Relaxed structures: NbSn on amorphous Al2O3

The learned potential PET-MAD made the oxide and the electrode by melting and quenching. DFT then relaxed the atoms toward forces of 0.1 eV/Å.

A periodic stack of oxide and electrode (Al58Nb27O87Sn27), relaxed in r2SCAN:
199
Lattice="10.5 0 0 0 10.5 0 0 0 28.5502" pbc="T T T"
O 8.791 1.929 0.124
O 0.705 6.24 0.293
Al 1.497 2.553 0.419
O 6.315 6.269 0.38
O 8.746 7.882 0.376
Al 8.343 9.7 0.446
O 4.259 9.767 0.419
O 8.947 5.342 0.46
O 3.291 2.1 0.626
Al 4.622 0.897 0.665
O 1.705 8.996 1.008
O 0.072 3.505 1.064
Al 5.017 5.316 1.082
Al 7.347 7.326 1.284
O 0.866 1.02 1.391
O 3.407 5.917 1.41
O 6.854 8.949 1.492
Al 10.364 5.179 1.641
Al 9.104 1.879 1.881
O 8.494 0.178 1.968
O 5.751 0.993 2.021
O 7.76 3.01 2.444
O 5.717 4.576 2.472
Al 1.932 9.061 2.728
Al 6.839 10.163 2.75
O 1.057 5.758 2.86
O 7.321 6.587 2.889
Al 7.6 4.723 3.048
Al 2.738 6.064 3.005
Al 0.903 0.843 3.174
Al 6.354 2.184 3.171
O 9.337 5.075 3.248
O 2.61 0.07 3.39
O 10.118 2.059 3.361
O 0.333 9.59 3.445
O 2.679 7.722 3.654
O 3.286 4.748 4.011
O 7.116 0.871 4.135
O 6.012 9.01 4.053
O 5.034 2.726 4.201
Al 5.109 4.526 4.154
Al 0.065 5.709 4.348
Al 6.545 7.316 4.281
O 6.97 4.327 4.682
O 5.203 6.25 4.747
O 1.308 1.503 5.027
Al 10.459 2.633 5
O 0.384 7.275 5.145
Al 0.028 9.053 5.096
Al 2.55 0.305 5.17
O 0.744 4.272 5.258
Al 2.38 7.772 5.491
Al 2.533 4.478 5.628
Al 5.27 9.621 5.595
O 4.202 0.559 5.737
O 7.564 7.386 5.703
Al 7.734 0.916 5.785
O 8.936 2.335 5.839
O 1.673 9.378 5.798
Al 4.833 2.246 5.901
O 9.153 9.849 5.859
O 4.129 8.336 6.042
Al 7.657 3.602 6.174
O 2.804 6.174 6.208
O 3.655 3.418 6.37
Al 4.558 6.636 6.401
O 6.521 2.233 6.468
O 6.721 10.036 6.535
Al 7.986 8.807 6.692
O 8.247 4.869 7.125
Al 7.431 6.355 7.323
O 5.724 6.231 7.531
O 8.151 7.809 8.09
Sn 0.269 2.32 10.03
Sn 3.693 6.966 10.126
Sn 8.159 8.096 10.376
Sn 5.452 4.416 10.48
Sn 8.307 5.178 10.8
Sn 2.4 0.128 10.857
Sn 1.172 5.842 11.202
Sn 7.953 1.502 11.583
Sn 0.124 8.69 11.74
Sn 5.678 9.824 11.737
Nb 6.073 6.984 12.032
Nb 4.993 2.098 12.128
Sn 2.315 2.909 12.2
Nb 10.019 3.704 12.581
Nb 0.122 0.93 12.75
Nb 4.133 5.396 12.885
Sn 3.237 8.162 12.966
Nb 6.953 3.952 13.173
Sn 8.524 6.546 13.58
Nb 8.229 9.479 13.625
Nb 3.242 0.559 13.825
Nb 5.861 1.016 14.241
Sn 1.469 5.092 14.178
Nb 8.635 1.864 14.416
Nb 5.818 8.332 14.37
Nb 4.152 3.579 14.759
Nb 1.147 2.314 14.96
Nb 6.263 5.703 15.303
Sn 10.424 10.145 15.384
Nb 9.348 4.555 15.572
Nb 3.534 6.544 15.617
Nb 6.817 3.159 16.102
Nb 8.521 7.822 16.175
Sn 3.899 9.709 16.237
Nb 7.423 10.432 16.182
Sn 0.724 6.916 16.454
Nb 4.359 2.012 16.797
Nb 1.966 4.128 16.834
Nb 9.607 2.158 17.029
Sn 5.671 7.698 17.252
Nb 1.796 0.873 17.354
Nb 4.533 4.879 17.591
Sn 7.622 5.375 17.986
Nb 9.818 10.078 18.171
Sn 7.224 1.546 18.598
Sn 1.834 8.803 18.629
Sn 10.36 4.31 18.724
Nb 2.129 6.054 18.939
Sn 7.512 8.927 19.049
Nb 9.879 7.086 19.085
Sn 2.863 2.883 19.293
Sn 4.651 0.549 19.547
Sn 10.353 1.678 20.014
Sn 4.593 8.091 19.967
O 2.28 5.626 21.029
O 9.732 7.012 21.154
O 5.773 1.099 21.459
O 5.071 3.962 21.575
O 7.691 3.547 21.701
Al 0.743 6.2 21.744
O 6.878 6.535 21.872
Al 3.529 4.755 21.966
Al 6.575 4.83 22.008
Al 9.387 3.355 22.095
Al 8.389 7.496 22.221
O 7.819 9.109 22.18
O 0.093 4.668 22.429
Al 6.72 10.395 22.365
Al 5.995 2.499 22.577
Al 5.474 7.583 22.654
O 4.1 6.296 22.9
O 5.264 9.407 23.024
O 1.277 7.144 23.159
O 2.682 3.898 23.322
O 7.288 1.278 23.383
O 6.242 4.219 23.718
O 9.484 3.022 23.849
O 4.704 1.824 23.873
O 8.97 7.02 23.851
Al 0.784 4.085 24.022
Al 4.409 10.496 24.075
Al 2.71 6.451 24.154
O 6.261 7.178 24.239
O 2.728 0.301 24.471
Al 3.011 2.459 24.451
Al 8.355 1.911 24.635
Al 5.705 5.543 24.708
Al 0.073 7.07 24.686
O 1.327 2.652 24.944
O 1.184 5.604 24.966
O 3.042 8.062 25.049
O 0.323 8.869 25.201
Al 7.842 7.16 25.28
O 4.091 5.772 25.41
Al 1.992 9.468 25.391
O 5.3 0.024 25.619
O 9.553 0.91 25.562
Al 5.37 1.786 25.815
O 7.901 8.934 25.764
O 7.106 2.101 25.905
O 3.879 2.738 26.017
O 6.923 5.724 26.055
Al 9.49 9.703 26.101
Al 0.203 2.192 26.204
O 9.477 6.868 26.297
Al 4.121 7.3 26.265
Al 6.387 9.498 26.574
O 9.865 3.6 26.697
O 5.469 8.102 26.879
O 2.078 9.69 27.148
O 1.084 1.542 27.558
Al 6.523 5.091 27.598
Al 7.237 1.859 27.738
O 3.072 7.153 27.688
O 5.37 1.821 27.803
Al 3.841 3.126 27.754
O 7.216 10.489 27.801
O 9.847 9.847 27.861
O 7.34 3.66 27.983
Al 9.687 6.691 28.02
O 2.286 4.042 28.099
O 4.853 4.546 28.058
Al 9.127 3.667 28.242
Al 2.328 5.751 28.447
Al 3.015 8.81 28.364
Al 0.926 10.432 28.426

A periodic stack of oxide and electrode (Al58Nb27O87Sn27), relaxed in r2SCAN:
199
Lattice="10.5 0 0 0 10.5 0 0 0 27.7091" pbc="T T T"
O 9.978 1.229 0.012
O 7.186 2.724 0.227
O 2.414 1.975 0.326
O 6.843 7.777 0.517
Al 2.205 8.167 0.749
O 2.22 10.003 0.692
Al 8.318 1.478 0.843
O 4.132 8.242 0.966
Al 0.342 10.16 0.976
O 5.166 3.842 1.121
Al 7.001 4.365 1.156
O 0.326 3.341 1.312
Al 1.429 4.812 1.298
O 2.308 6.513 1.48
Al 2.462 0.974 1.739
O 0.577 8.464 1.68
O 10.353 5.585 1.866
Al 7.199 7.411 2.24
O 6.719 5.74 2.329
O 8.725 0.857 2.388
O 0.887 0.664 2.466
O 8.007 3.705 2.455
Al 4.216 3.474 2.563
Al 9.728 4.05 2.58
Al 10.479 7.138 2.639
O 2.697 4.378 2.673
Al 4.5 8.394 2.68
O 3.715 1.722 2.845
O 8.775 7.547 3.029
Al 2.719 6.085 3.129
O 6.2 8.637 3.065
Al 10.028 1.223 3.473
O 4.174 6.901 3.6
O 3.647 9.607 3.635
O 10.188 2.953 3.924
Al 7.158 4.613 3.938
O 1.214 6.597 3.86
O 5.213 3.88 3.975
Al 4.217 0.721 4.227
O 9.007 5.254 4.336
O 5.963 0.591 4.603
Al 6.402 9.369 4.735
Al 8.444 6.965 4.772
O 6.786 6.242 4.887
O 9.893 0.316 4.985
O 7.658 3.368 5.223
Al 5.111 6.713 5.192
O 7.883 8.718 5.298
Al 9.608 3.868 5.383
Al 3.346 9.071 5.499
Al 4.323 3.884 5.601
Al 0.999 6.654 5.639
O 9.962 7.546 5.582
O 5.066 8.475 5.587
Al 6.725 1.936 5.748
O 3.351 0.354 5.767
Al 9.506 9.25 5.761
O 2.211 7.89 5.902
O 2.757 3.127 6.002
O 4.265 5.52 6.041
O 0.58 4.96 6.12
O 5.079 2.417 6.294
O 7.813 1.041 6.705
Al 9.535 1.072 6.699
O 10.228 2.695 6.672
Al 3.448 1.689 7
Al 1.337 3.517 7.081
O 10.005 9.942 7.293
O 2.058 2.024 8.109
Sn 10.302 8.361 8.814
Sn 6.419 2.41 9.123
Sn 2.773 8.11 9.086
Sn 4.575 0.187 9.273
Sn 1.979 4.778 9.553
Nb 2.09 1.54 10.218
Sn 9.528 0.785 10.424
Sn 5.791 7.838 10.442
Sn 4.978 4.463 10.701
Nb 8.557 8.591 10.97
Nb 6.741 0.301 11.323
Nb 0.373 6.561 11.26
Nb 0.975 9.209 11.317
Nb 7.509 2.979 11.648
Sn 10.328 3.417 11.592
Nb 3.168 6.568 11.585
Nb 3.751 9.515 11.776
Nb 4.541 1.729 12.004
Nb 2.57 3.534 12.229
Sn 8.084 5.953 12.214
Nb 1.583 0.759 12.893
Nb 9.244 0.748 13.448
Nb 5.662 4.392 13.497
Nb 9.993 8.371 13.463
Sn 7.219 9.147 13.56
Sn 5.063 7.264 13.656
Nb 0.201 5.583 13.789
Nb 2.158 8.111 13.965
Nb 6.603 1.511 14.087
Nb 8.534 3.7 14.101
Sn 2.945 5.3 14.345
Sn 3.871 10.474 14.463
Sn 0.887 2.785 14.782
Nb 7.633 6.574 15.104
Nb 4.088 2.687 15.175
Nb 1.002 10.119 15.644
Sn 0.044 7.263 16.027
Nb 8.639 9.535 15.984
Nb 6.614 3.756 16.206
Nb 4.829 5.897 16.346
Sn 9.032 1.726 16.357
Nb 9.734 4.537 16.5
Sn 6.064 0.828 16.942
Sn 2.965 8.166 16.951
Sn 6.124 8.425 16.996
Sn 2.302 4.378 17.307
Sn 2.668 1.121 17.474
Nb 8.142 6.514 17.645
Nb 4.697 3.04 18.052
Sn 10.083 8.897 18.372
Sn 8.043 3.637 18.764
Sn 5.798 5.475 18.921
Sn 0.124 5.727 19.091
Sn 2.172 8.044 19.745
Al 3.329 0.961 20.387
O 4.74 2.255 20.418
O 7.878 8.77 20.642
O 2.104 10.207 20.632
O 7.569 1.146 20.748
O 9.989 1.014 21.067
Al 8.942 2.481 21.082
O 10.191 3.773 21.063
O 4.839 4.836 21.09
O 2.396 2.337 21.192
Al 5.937 1.253 21.318
Al 8.626 10.226 21.262
O 4.715 10.416 21.257
Al 3.819 3.467 21.493
Al 7.468 7.504 21.696
Al 0.756 10.482 21.671
Al 1.179 3.477 21.844
O 5.624 7.547 21.794
O 10.171 9.152 22.023
O 2.415 4.721 22.118
O 7.375 5.673 22.109
Al 5.588 5.835 22.224
Al 4.713 8.986 22.296
O 8.434 2.9 22.849
O 6.136 1.76 22.974
O 8.274 10.441 23.023
O 4.088 3.271 23.32
Al 8.293 4.635 23.251
O 8.042 7.812 23.341
O 1.197 0.34 23.398
O 3.289 8.934 23.409
O 0.822 3.082 23.574
Al 3.304 4.818 23.628
Al 9.322 9.048 23.612
Al 7.796 1.441 23.835
O 4.836 5.746 23.848
O 5.668 9.313 23.795
O 9.696 5.229 24.167
Al 1.801 9.395 24.227
Al 0.519 1.589 24.443
Al 5.175 2.295 24.392
O 0.327 8.494 24.566
Al 6.971 8.46 24.598
Al 0.606 4.385 24.733
O 7.363 4.722 24.813
Al 4.254 9.765 24.836
O 2.171 5.257 24.907
O 4.077 1.041 24.973
O 9.391 1.176 24.976
O 6.672 1.435 25.298
Al 5.728 5.385 25.41
O 8.348 9.245 25.357
O 6.573 7.096 25.726
O 2.651 9.782 25.737
O 5.143 3.669 25.825
O 1.479 1.827 25.869
Al 8.839 4.927 25.903
O 10.225 3.828 26.207
Al 0.15 7.927 26.238
O 5.343 9.309 26.287
Al 9.104 0.061 26.39
O 9.399 6.692 26.421
Al 2.971 0.994 26.522
Al 6.167 0.373 26.628
Al 2.669 5.85 26.564
O 4.41 6.304 26.594
O 1.734 7.375 26.848
Al 7.792 6.957 27.025
O 10.241 9.371 27.141
Al 5.21 7.81 27.285
O 4.807 1.228 27.397
Al 0.789 2.705 27.383
Al 5.462 2.857 27.383
O 1.994 4.498 27.4
O 7.633 5.222 27.378
O 7.664 0.17 27.502

A periodic stack of oxide and electrode (Al58Nb27O87Sn27), relaxed in r2SCAN:
199
Lattice="10.5 0 0 0 10.5 0 0 0 28.6305" pbc="T T T"
O 8.884 8.702 0.059
O 6.649 0.313 0.276
O 1.188 0.901 0.266
O 8.836 2.161 0.429
O 6.306 7.691 0.435
Al 7.04 6.127 0.633
Al 9.979 7.456 0.737
Al 7.207 9.15 0.67
Al 10.362 1.667 1.099
Al 3.959 6.233 1.246
Al 2.689 1.63 1.263
O 5.531 5.26 1.327
Al 2.496 8.939 1.473
O 8.605 6.603 1.577
Al 7.664 1.178 1.67
O 0.978 7.88 1.728
O 3.711 2.973 1.964
O 2.822 0.063 2.217
O 6.575 2.42 2.187
O 2.657 5.437 2.246
O 3.765 7.84 2.183
O 1.161 2.338 2.266
Al 5.403 3.656 2.303
O 7.453 9.856 2.326
O 9.435 1.033 2.506
Al 1.505 6.588 2.973
Al 2.953 3.852 3.343
Al 8.742 6.196 3.258
O 10.484 5.798 3.446
Al 0.171 1.614 3.602
O 4.657 4.393 3.794
O 7.775 4.862 3.769
Al 2.821 0.467 3.949
Al 7.345 9.149 3.901
Al 4.071 7.992 4.019
O 8.57 7.794 4.095
O 5.933 8.131 4.216
O 2.177 7.607 4.26
O 3.161 2.144 4.384
O 1.093 0.326 4.458
O 10.173 2.927 4.601
O 1.919 4.61 4.637
O 3.826 9.707 4.636
Al 0.142 4.65 4.867
O 7.364 10.434 5.23
Al 4.843 5.03 5.405
O 4.314 6.744 5.384
O 5.855 2.627 5.521
Al 7.783 4.579 5.49
O 9.294 5.641 5.757
Al 9.087 7.434 5.77
Al 4.175 2.356 5.86
Al 5.954 7.372 5.91
Al 1.699 7.687 5.986
O 0.014 8.422 5.968
Al 7.134 1.629 6.059
O 6.409 5.559 6.062
Al 0.681 10.106 6.087
O 8.288 3.003 6.311
Al 10.03 2.54 6.391
O 3.781 4.025 6.458
Al 2.142 4.67 6.477
Al 3.879 9.861 6.454
O 7.61 7.99 6.553
O 0.638 3.824 6.728
O 2.209 9.276 6.659
O 10.273 0.887 6.763
O 3.884 1.004 6.849
O 5.322 8.895 6.825
Al 6.96 9.622 6.849
O 1.797 6.279 6.89
O 7.023 0.708 7.583
Sn 9.274 9.089 9.645
Sn 7.482 0.966 9.693
Sn 3.784 6.005 9.758
Sn 10.319 1.609 10.084
Sn 6.646 7.066 10.101
Sn 5.155 9.58 10.505
Sn 2.272 8.283 10.692
Sn 3.432 2.732 10.785
Sn 10.434 5.098 10.798
Nb 8.099 3.553 11.269
Nb 5.287 4.534 11.867
Nb 3.005 0.212 12.042
Nb 5.978 1.67 11.98
Nb 0.26 10.021 11.998
Nb 7.654 9.255 12.238
Nb 0.954 2.665 12.434
Nb 4.605 7.353 12.535
Nb 7.456 5.779 12.603
Sn 9.96 7.314 12.743
Sn 8.766 1.341 13.019
Sn 2.352 5.402 13.032
Nb 5.07 9.949 13.504
Nb 1.985 8.577 13.719
Nb 3.934 2.502 13.816
Nb 9.973 4.525 13.791
Nb 7.027 3.317 14.059
Sn 1.315 0.787 14.473
Sn 5.114 5.268 14.576
Sn 6.817 7.974 14.66
Nb 9.485 9.402 14.663
Nb 6.735 0.729 15.127
Nb 1.624 3.551 15.358
Nb 0.679 6.724 15.373
Nb 3.826 7.762 15.356
Nb 8.192 5.639 15.518
Nb 9.448 2.426 15.672
Nb 3.787 0.048 15.842
Nb 4.261 2.98 16.383
Nb 1.15 9.282 16.515
Sn 7.021 3.406 16.997
Sn 2.852 5.563 16.954
Nb 8.718 7.996 16.951
Nb 10.245 4.754 17.107
Nb 5.733 6.366 17.084
Sn 6.061 9.252 17.316
Sn 9.108 0.178 17.387
Sn 2.027 1.196 17.817
Sn 0.549 7.202 18.443
Sn 3.434 8.409 18.364
Sn 5.197 1.198 18.566
Sn 8.047 5.799 18.731
Sn 9.086 2.721 18.891
Sn 1.724 3.715 18.988
Sn 4.78 4.377 19.065
Al 8.456 2.467 21.632
O 10.466 9.577 21.571
O 2.869 9.755 21.552
O 7.485 0.748 21.73
O 7.272 6.407 21.702
O 7.187 3.683 21.843
O 3.478 6.692 21.848
O 4.966 1.608 21.929
O 1.703 1.848 21.959
O 9.62 3.839 22.002
O 5.559 8.956 21.962
Al 1.419 0.007 22.083
O 9.998 6.415 22.089
Al 3.757 8.384 22.134
Al 8.536 5.305 22.218
Al 8.982 10.421 22.184
O 3.925 3.824 22.316
Al 5.912 0.174 22.373
Al 5.637 3.244 22.413
O 9.702 1.477 22.507
Al 3.352 2.125 22.462
Al 6.893 7.863 22.49
Al 10.091 8.073 22.498
Al 0.446 2.96 22.809
O 8.423 8.82 22.753
Al 3.106 5.334 22.855
O 1.425 4.761 23.174
O 1.237 10.254 23.818
Al 0.152 5.899 23.896
O 0.594 7.692 23.945
O 3.497 8.325 23.92
O 8.74 5.586 24.046
O 5.807 0.168 24.143
O 3.355 1.562 24.132
O 5.792 3.057 24.163
O 6.389 7.511 24.176
O 4.103 5.589 24.414
O 0.707 2.566 24.52
Al 4.671 7.267 24.76
Al 1.889 8.717 24.777
Al 1.826 1.033 24.918
Al 4.946 1.645 24.991
Al 7.555 6.428 25.093
Al 5.184 4.365 25.248
O 0.423 5.372 25.698
Al 5.992 9.719 25.707
O 6.344 5.46 25.834
O 2.447 10.048 25.919
O 4.262 3.116 26.063
Al 0.63 3.486 26.066
O 2.254 7.409 26.128
O 4.875 8.316 26.227
O 7.582 9.499 26.243
O 8.727 7.044 26.304
O 5.23 0.64 26.453
O 1.642 1.808 26.581
O 0.049 9.568 26.806
O 9.548 3.688 26.877
Al 9.005 8.801 26.858
Al 9.47 5.554 27.032
Al 1.719 6.008 27.132
Al 3.021 2.784 27.198
O 1.973 4.209 27.238
Al 3.428 8.128 27.256
Al 1.47 10.398 27.392
O 6.534 2.806 27.651
Al 8.122 3.333 27.921
Al 5.597 1.416 27.983
O 0.189 6.365 28.128
O 8.042 5.115 28.2
O 3.268 6.587 28.263
O 3.787 1.748 28.422
O 2.65 9.256 28.387

A periodic stack of oxide and electrode (Al58Nb27O87Sn27), relaxed in r2SCAN:
199
Lattice="10.5 0 0 0 10.5 0 0 0 28.0529" pbc="T T T"
O 8.86 5.51 0.136
O 7.898 2.895 0.151
O 8.16 0.149 0.261
Al 4.834 4.883 0.515
O 5.242 3.098 0.731
Al 7.617 6.741 0.701
O 5.841 6.266 0.777
O 3.115 5.053 1.005
O 4.535 0.433 1.131
O 3.717 8.225 1.121
Al 2.068 7.311 1.278
Al 2.887 9.891 1.316
Al 0.734 1.824 1.382
O 0.609 6.097 1.355
Al 6.857 2.95 1.596
O 6.993 8.271 1.642
Al 8.482 0.384 1.938
O 1.546 3.247 1.894
O 2.116 0.861 2.016
Al 5.282 7.769 1.954
O 1.441 8.868 2.025
O 6.962 1.272 2.404
O 9.813 1.513 2.403
O 8.338 6.403 2.391
Al 2.083 4.846 2.543
O 9.2 9.459 2.608
Al 5.359 0.511 2.703
O 6.706 4.206 2.74
Al 10.023 5.995 2.776
O 2.533 6.584 2.91
Al 8.178 8.107 2.999
Al 2.709 2.224 3.141
O 5.249 9.313 3.127
O 5.174 6.717 3.476
O 3.26 3.907 3.566
Al 0.458 8.911 3.552
O 4.298 1.488 3.721
O 0.542 4.907 3.711
Al 6.454 5.453 3.926
O 9.904 7.445 3.885
Al 10.31 1.364 4.095
O 1.463 1.892 4.376
Al 3.386 7.048 4.386
O 7.466 8.169 4.654
O 10.464 10.212 4.678
Al 5.834 8.928 4.775
O 1.807 8.312 4.88
O 8.982 1.966 5.061
Al 3.876 4.28 5.191
O 7.861 5.591 5.163
O 6.047 0.133 5.295
O 5.525 4.806 5.33
Al 1.022 4.983 5.421
Al 4.696 1.464 5.54
O 2.748 5.655 5.453
Al 8.916 7.064 5.481
O 4.312 8.264 5.459
Al 7.435 1.219 5.862
O 6.231 2.479 5.999
O 3.215 0.426 6.111
Al 1.948 1.89 6.132
O 3.527 2.815 6.07
Al 2.949 9.201 6.146
O 0.022 6.201 6.152
O 0.851 3.49 6.311
Al 7.022 4.189 6.304
Al 0.847 7.724 6.449
Al 9.849 10.22 6.411
O 9.723 8.451 6.471
Al 9.808 2.623 6.622
O 0.41 1.137 6.87
O 8.344 0.31 6.977
O 8.442 3.509 7.118
O 2.018 8.498 7.424
Sn 6.792 5.584 8.739
Sn 6.476 8.616 8.984
Sn 4.012 6.341 9.464
Sn 6.013 1.547 9.555
Sn 9.631 8.172 10.006
Sn 1.759 1.574 10.309
Sn 1.702 4.482 10.437
Sn 9.434 5.247 10.625
Sn 8.622 1.979 10.825
Sn 5.472 4.037 11.101
Nb 6.897 6.55 11.487
Sn 4.692 8.486 11.46
Sn 7.739 9.677 11.565
Sn 4.323 0.872 11.831
Nb 0.106 0.023 12.058
Sn 1.254 7.927 12.18
Nb 3.507 5.998 12.304
Nb 0.06 2.886 12.7
Nb 2.863 3.119 12.831
Nb 8.045 4.561 13.027
Nb 8.886 7.575 13.302
Nb 0.553 5.42 13.394
Sn 6.774 2.186 13.943
Nb 3.226 9.308 13.889
Nb 6.155 9.806 13.909
Nb 5.81 7.105 13.961
Nb 5.048 4.485 14.099
Nb 8.934 0.304 14.169
Nb 1.15 1.016 14.48
Nb 2.789 6.78 14.729
Nb 4.056 1.296 14.792
Nb 0.299 8.602 14.907
Nb 2.191 4.114 15.237
Nb 9.773 3.153 15.327
Sn 7.423 5.317 15.701
Nb 10.152 5.956 15.815
Nb 7.914 8.282 15.93
Nb 4.858 8.851 16.22
Sn 6.792 0.505 16.501
Nb 2.15 9.588 16.586
Nb 4.838 6.087 16.653
Nb 9.805 0.314 16.762
Sn 4.8 3.221 16.771
Sn 1.853 1.838 17.15
Nb 2.184 6.725 17.157
Sn 10.286 8.238 17.862
Sn 0.922 4.343 18.084
Sn 8.963 2.717 18.178
Nb 8.826 5.8 18.256
Sn 6.546 7.564 18.589
Sn 3.759 8.443 18.927
Sn 6.301 4.279 19.033
Sn 7.986 10.116 19.081
Sn 3.601 5.53 19.452
O 9.415 5.799 20.391
O 0.039 0.382 21.045
O 2.94 0.201 21.344
Al 10.238 7.103 21.346
O 1.24 8.127 21.499
O 7.862 1.593 21.62
Al 9.062 4.564 21.608
Al 1.359 9.937 21.552
O 10.206 3.214 21.843
Al 9.554 1.478 21.884
O 4.97 2.706 22.048
O 7.372 4.249 21.953
Al 3.557 1.586 22.134
O 9.019 8.043 22.102
O 0.87 5.778 22.19
Al 6.716 2.641 22.332
O 6.271 7.099 22.413
O 2.597 3.082 22.472
Al 1.131 4.018 22.578
Al 2.112 7.019 22.765
Al 4.13 4.042 23.048
O 3.393 5.683 23.009
O 3.58 8.12 22.972
Al 7.566 8.247 23.012
O 9.041 5.456 23.19
Al 7.233 5.699 23.185
Al 4.783 6.819 23.404
O 1.509 10.091 23.381
O 7.07 9.761 23.59
O 4.053 0.743 23.703
O 9.52 0.956 23.66
O 5.681 4.953 23.675
Al 3.224 9.679 23.67
O 6.654 1.991 24.081
Al 7.833 0.631 24.229
O 0.754 4.286 24.277
Al 10.355 5.879 24.333
O 1.131 7.215 24.417
Al 0.439 0.373 24.509
O 7.605 7.114 24.452
Al 5.012 1.768 24.786
O 4.289 3.36 24.752
O 5.007 6.734 25.229
O 1.123 1.776 25.413
O 3.166 9.074 25.37
Al 5.153 4.89 25.476
Al 0.366 3.388 25.717
Al 6.646 7.144 25.93
Al 1.555 8.282 25.862
O 0.65 9.847 25.945
O 8.107 0.384 25.976
O 9.723 5.644 25.952
O 9.184 3.015 26.117
O 6.789 5.162 26.274
O 4.839 1.007 26.405
O 5.83 9.014 26.609
Al 4.247 9.745 26.594
Al 8.353 4.476 26.83
Al 1.501 0.808 26.899
O 4.148 4.651 26.931
O 1.018 4.344 27.114
Al 7.47 9.548 27.098
O 7.826 7.769 27.21
Al 8.764 1.589 27.256
O 1.361 7.299 27.37
O 2.724 2.258 27.599
Al 0.091 5.914 27.572
O 2.727 10.157 27.585
Al 2.619 4.031 27.658
O 0.087 1.369 27.869
Al 4.37 1.736 27.99
